Relaxed structures: amorphous Hf51W23La17Al9 oxide

A learned potential made each cell by melting and quenching, and DFT then relaxed it at 0 K.

A cell of the glass, with its volume free (Al3Hf16La5O65W7), relaxed in r2SCAN+rVV10:
96
Lattice="10.8834 0 0 0 10.8834 0 0 0 10.8834" pbc="T T T"
O 10.849 0.375 0.039
O 7.589 7.207 0.001
O 9.865 3.016 0.234
Hf 2.171 0.483 0.332
O 9.309 5.383 0.466
O 0.138 7.285 0.528
Hf 8.157 2.14 0.567
Hf 5.472 10.832 0.592
Hf 4.503 7.187 0.721
O 7.066 3.859 0.804
Hf 10.824 9.375 0.85
O 7.682 0.052 1.023
O 4.459 3.668 1.047
O 4.996 9.027 1.056
O 1.868 2.38 1.19
La 0.719 4.668 1.366
Hf 7.48 5.691 1.467
O 3.895 0.93 1.574
O 2.725 6.96 1.555
O 1.639 10.274 2.109
W 3.462 2.81 2.224
O 5.749 6.441 2.204
O 10.151 0.044 2.597
O 8.072 1.816 2.69
O 8.459 8.956 2.656
W 8.316 10.797 2.798
O 2.512 4.169 2.906
O 0.162 8.397 2.94
O 6.141 10.668 2.874
O 10.193 3.773 3.025
O 8.876 6.337 3.006
Hf 2.155 7.977 3.196
O 7.335 4.523 3.424
Al 9.499 7.866 3.612
O 4.537 2.49 3.653
O 4.122 8.492 3.687
W 0.954 10.815 3.81
O 1.629 1.527 4.073
W 9.089 4.592 4.111
W 5.487 9.544 4.194
O 2.064 6.505 4.378
La 5.696 6.054 4.628
O 1.983 9.615 4.624
O 7.996 10.805 4.648
La 6.495 2.014 4.698
O 6.581 8.324 4.86
O 10.549 0.054 5.118
O 10.212 5.583 5.149
O 8.795 3.189 5.235
O 9.472 8.175 5.328
O 5.046 10.702 5.406
O 6.077 3.975 5.772
La 0.117 2.251 6.22
O 7.674 5.799 6.168
Hf 2.167 5.94 6.294
O 4.161 6.531 6.368
Hf 9.198 9.948 6.449
O 1.443 4.148 6.631
Hf 9.604 6.645 6.908
O 7.419 2.292 7.101
O 0.739 7.028 7.104
O 2.425 1.912 7.166
W 7.326 4.154 7.205
O 9.235 4.512 7.445
O 7.536 10.274 7.483
O 10.307 0.291 7.65
O 2.92 10.048 7.614
O 5.057 1.101 7.829
O 9.15 8.427 7.765
O 5.716 4.632 8.098
O 6.454 7.459 8.229
W 3.325 0.705 8.259
O 2.823 5.528 8.3
Hf 4.769 6.478 8.386
Hf 6.948 0.899 8.611
O 10.839 2.758 8.554
Hf 2.038 3.601 8.596
O 9.743 6.364 9.034
O 7.636 3.843 9.185
Hf 7.634 8.67 9.188
Al 10.52 1.08 9.295
O 1.73 1.252 9.385
O 3.794 3.084 9.361
La 1.484 7.391 9.436
Hf 9.729 4.296 9.496
O 8.691 1.25 9.593
O 3.792 7.648 9.697
O 6.413 10.129 9.761
O 0.916 4.733 9.933
O 3.874 0.161 10.069
Hf 5.561 3.753 10.103
O 5.264 5.71 10.378
O 9.376 8.88 10.392
O 6.237 1.768 10.459
O 1.611 9.381 10.647
Al 9.413 7.046 10.672

A cell of the glass, with its volume free (Al3Hf16La5O68W8), relaxed in r2SCAN+rVV10:
100
Lattice="11.0513 0 0 0 11.0513 0 0 0 11.0513" pbc="T T T"
O 4.479 0.644 0.032
O 4.038 5.383 0.042
O 0.154 5.311 0.21
O 8.383 6.107 0.231
W 2.96 1.969 0.254
Hf 8.525 1.633 0.365
O 10.339 2.397 0.556
O 2.235 9.289 0.591
Hf 7.207 7.854 0.663
Hf 2.252 5.695 0.816
La 5.906 4.303 0.908
O 1.865 1.138 1.342
Hf 10.065 6.663 1.314
O 4.03 2.884 1.36
O 6.213 9.472 1.494
O 6.27 6.503 1.858
O 0.94 7.11 1.907
O 8.822 0.501 1.981
O 7.605 2.768 1.978
O 8.774 8.077 1.991
O 3.431 7.042 2.145
O 3.881 9.968 2.224
O 5.759 0.98 2.449
Hf 2.124 8.661 2.505
O 1.882 4.528 2.571
O 10.191 5.047 2.814
La 11.037 1.216 2.864
W 5.458 10.384 3.071
O 0.511 9.749 3.229
W 7.613 1.559 3.38
O 5.078 4.67 3.351
Hf 5.042 6.85 3.356
W 0.605 4.793 3.806
O 7.351 10.708 3.839
La 9.301 9.219 3.975
O 9.1 2.158 4.071
O 5.491 8.651 4.122
O 1.797 0.884 4.219
O 2.784 8.88 4.447
O 0.347 3.155 4.614
O 0.725 6.359 4.616
O 6.567 2.142 4.74
O 3.95 2.562 4.75
O 4.811 10.901 4.77
W 4.19 4.427 4.919
O 3.724 6.253 4.892
O 10.094 0.08 5.134
O 6.27 6.429 5.138
O 8.757 7.257 5.075
Hf 1.284 10.154 5.227
O 2.333 4.355 5.367
Hf 2.091 2.244 5.648
O 11.046 8.802 5.946
Hf 4.395 9.043 6.101
Hf 5.432 1.283 6.239
W 7.459 7.112 6.285
O 5.207 4.296 6.394
Al 9.002 0.594 6.461
La 1.775 6.846 6.643
O 7.219 0.299 6.732
O 1.491 0.58 6.673
O 10.408 5.16 6.823
O 2.455 9.249 6.766
O 9.266 2.324 6.853
O 6.416 8.636 6.871
O 3.621 2.312 7.178
O 4.425 10.789 7.21
O 1.018 2.996 7.374
O 7.737 5.785 7.425
W 10.421 3.537 7.494
O 4.079 7.415 7.461
O 8.803 8.224 7.529
Al 10.487 9.108 7.601
O 9.414 10.563 7.786
O 5.982 2.31 7.964
W 4.505 3.756 8.248
O 3.098 4.88 8.196
Hf 2.525 10.844 8.217
O 0.257 7.572 8.322
Hf 7.569 9.786 8.447
O 0.692 9.992 8.734
O 5.564 5.105 8.958
La 9.306 6.522 9.134
O 10.171 3.797 9.282
Hf 4.196 6.659 9.366
O 3.205 9.29 9.401
O 5.786 10.268 9.458
O 2.399 1.159 9.665
Hf 5.951 1.242 9.694
O 4.379 2.849 9.828
O 7.917 0.433 9.904
O 7.856 8.422 9.896
Hf 1.175 8.545 10.04
O 2.265 6.82 10.096
O 6.986 2.68 10.631
O 5.253 7.827 10.618
Al 0.133 3.656 10.776
O 1.886 3.541 10.92
O 10.522 7.93 10.853
Hf 4.346 9.642 11.026

A cell of the glass, with its volume free (Al3Hf17La5O70W8), relaxed in r2SCAN+rVV10:
103
Lattice="11.1734 0 0 0 11.1734 0 0 0 11.1734" pbc="T T T"
O 4.63 5.035 0.05
Hf 1.404 9.849 0.075
O 1.495 0.764 0.418
O 7.806 4.606 0.355
O 8.109 7.946 0.651
O 6.6 0.598 1.014
Al 6.18 5.043 0.969
O 0.398 6.081 1.13
Hf 7.603 2.394 1.183
La 3.931 7.531 1.286
O 5.924 3.374 1.507
O 2.929 9.888 1.474
Hf 4.859 10.803 1.451
O 9.209 0.9 1.594
La 3.469 3.44 1.667
O 5.763 9.045 1.707
Hf 9.981 5.027 1.763
O 0.266 10.311 1.769
O 3.67 1.166 1.972
O 6.142 6.343 2.118
Hf 1.822 0.445 2.573
O 8.895 3.335 2.573
Hf 7.348 7.864 2.604
O 3.31 5.739 2.735
O 9.022 9.301 2.724
O 8.988 6.422 2.81
W 9.822 10.894 2.771
O 1.596 2.493 3.021
O 6.918 1.865 3.324
O 10.927 4.877 3.537
O 4.07 8.05 3.682
O 0.126 0.367 3.805
O 4.499 2.943 3.948
O 4.974 0.015 3.968
O 6.719 9.243 4.029
O 8.903 0.411 4.223
O 2.421 10.626 4.248
Hf 8.62 2.429 4.403
W 3.695 6.332 4.441
W 5.504 1.666 4.573
Hf 0.998 3.603 4.581
Hf 9.704 6.089 4.797
O 7.663 7.122 4.801
O 5.216 5.642 4.966
O 2.486 5.048 5.074
Hf 3.857 9.591 5.129
O 10.551 2.502 5.224
O 8.691 4.328 5.403
O 10.897 7.667 5.402
W 7.092 8.756 5.729
O 6.991 2.261 5.785
O 3.134 7.514 5.842
La 0.836 0.26 6.017
O 1.902 2.361 5.951
O 0.1 4.9 6.081
O 4.625 1.589 6.226
O 8.676 9.367 6.194
O 5.623 9.838 6.236
La 6.833 5.368 6.727
O 9.17 6.527 6.816
O 3.004 10.279 6.804
Al 3.29 2.444 6.969
Hf 9.947 3.599 7.012
O 6.481 7.628 7.108
W 10.294 8.126 7.132
O 11.038 9.762 7.215
La 1.937 5.921 7.306
O 9.167 1.76 7.375
O 3.145 3.969 7.791
Hf 7.293 2.063 8.027
O 8.215 3.99 8.061
O 3.152 1.34 8.319
O 5.806 3.468 8.323
O 0.333 7.343 8.256
O 6.157 0.378 8.408
Hf 4.19 10.703 8.401
O 4.691 6.089 8.473
O 9.113 8.446 8.561
O 4.529 8.741 8.647
O 10.59 4.443 8.712
O 0.853 2.256 9.075
O 7.273 6.24 9.135
W 5.825 7.526 9.103
Hf 4.375 4.26 9.357
O 7.031 9.033 9.647
O 1.624 5.313 9.71
O 2.362 10.789 9.684
Hf 8.822 4.971 9.781
Al 0.509 3.847 10.037
W 2.242 1.616 10.078
O 7.605 1.882 10.128
O 9.697 6.666 10.318
Hf 6.886 11.085 10.286
O 3.886 2.425 10.411
W 8.93 8.64 10.393
Hf 0.591 6.834 10.525
O 4.885 10.721 10.565
O 10.837 8.84 10.685
O 8.827 10.418 10.694
O 5.493 7.302 10.796
O 2.166 8.02 10.866
O 10.224 4.015 11.107
O 1.716 3.16 11.166

A cell of the glass, with its volume free (Al2Hf17La6O70W8), relaxed in r2SCAN+rVV10:
103
Lattice="11.0929 0 0 0 11.0929 0 0 0 11.0929" pbc="T T T"
O 4.959 8.708 0.263
O 4.527 0.506 0.447
O 6.759 3.325 0.372
O 10.936 10.136 0.461
O 9.375 1.308 0.581
W 7.131 8.241 0.563
W 0.021 0.872 0.716
O 3.087 6.921 0.679
O 9.393 4.368 1.046
O 0.874 5.366 1.043
O 2.17 1.292 1.075
O 8.449 7.246 1.2
O 7.272 9.927 1.197
O 0.294 7.713 1.291
O 2.678 9.765 1.271
O 0.198 2.748 1.442
Al 3.471 0.16 1.908
Hf 7.928 3.286 2.032
Hf 4.207 8.331 2.124
O 6.928 1.544 2.247
O 2.777 3.758 2.325
Hf 2.571 5.706 2.299
Hf 0.747 9.366 2.257
O 6.199 7.885 2.366
O 0.345 0.36 2.511
La 9.931 6.27 2.733
Hf 1.647 2.246 2.915
O 4.377 6.298 2.95
O 4.611 10.144 2.933
O 2.331 7.932 3.023
O 7.294 4.792 3.074
O 9.948 8.88 3.052
O 2.928 0.831 3.501
O 9.132 2.614 3.541
Hf 6.335 6.444 3.73
O 1.344 5.95 3.902
La 6.107 0.57 4.051
O 8.236 7.221 4.243
O 4.696 2.856 4.267
O 1.102 9.393 4.421
O 7.45 9.763 4.427
O 0.425 2.569 4.535
W 9.02 8.955 4.665
W 1.566 7.624 4.825
O 10.144 4.746 4.879
O 10.719 7.43 5.041
O 9.904 10.553 5.023
W 9.8 2.909 5.169
O 5.564 7.025 5.376
O 8.052 1.629 5.597
O 3.135 4.667 5.731
O 3.047 8.241 5.714
La 2.591 10.734 5.708
W 4.09 3.145 5.886
O 2.671 1.923 6.08
Al 10.81 5.858 6.152
O 5.229 1.448 6.422
O 1.343 6.602 6.474
O 10.32 1.707 6.61
O 8.729 3.734 6.641
O 8.923 8.987 6.641
O 5.63 3.921 6.661
Hf 9.062 0.06 6.797
O 4.83 10.054 6.764
Hf 4.95 7.905 7.019
Hf 7.011 2.61 7.195
O 9.557 6.336 7.262
O 0.316 4.464 7.374
O 1.077 10.704 7.499
O 7.206 0.462 7.658
Hf 2.458 5.28 7.66
O 6.706 7.855 7.802
O 4.215 6.234 7.89
La 1.053 2.157 8.043
W 5.288 0.263 8.074
O 3.062 3.431 8.121
Hf 8.586 7.78 8.349
Hf 9.425 4.634 8.413
O 9.57 10.833 8.673
O 3.528 0.377 8.822
O 5.625 1.941 8.941
O 7.667 3.542 8.863
O 4.074 8.489 8.945
Hf 0.239 10.067 9.183
O 8.185 5.968 9.339
O 10.558 8.173 9.281
O 2.214 6.19 9.462
O 5.767 10.361 9.494
O 10.2 3.156 9.681
O 4.728 4.736 10.044
O 10.702 5.593 9.964
Hf 4.19 6.775 10.031
O 1.82 9.027 10.044
O 0.721 0.845 10.06
O 7.867 8.686 10.073
Hf 6.704 4.792 10.166
Hf 3.674 9.939 10.332
O 1.531 3.473 10.363
La 3.724 2.642 10.477
Hf 0.83 7.219 10.515
O 6.143 6.643 10.902
La 7.048 0.74 11.046
W 11.048 4.088 11.078
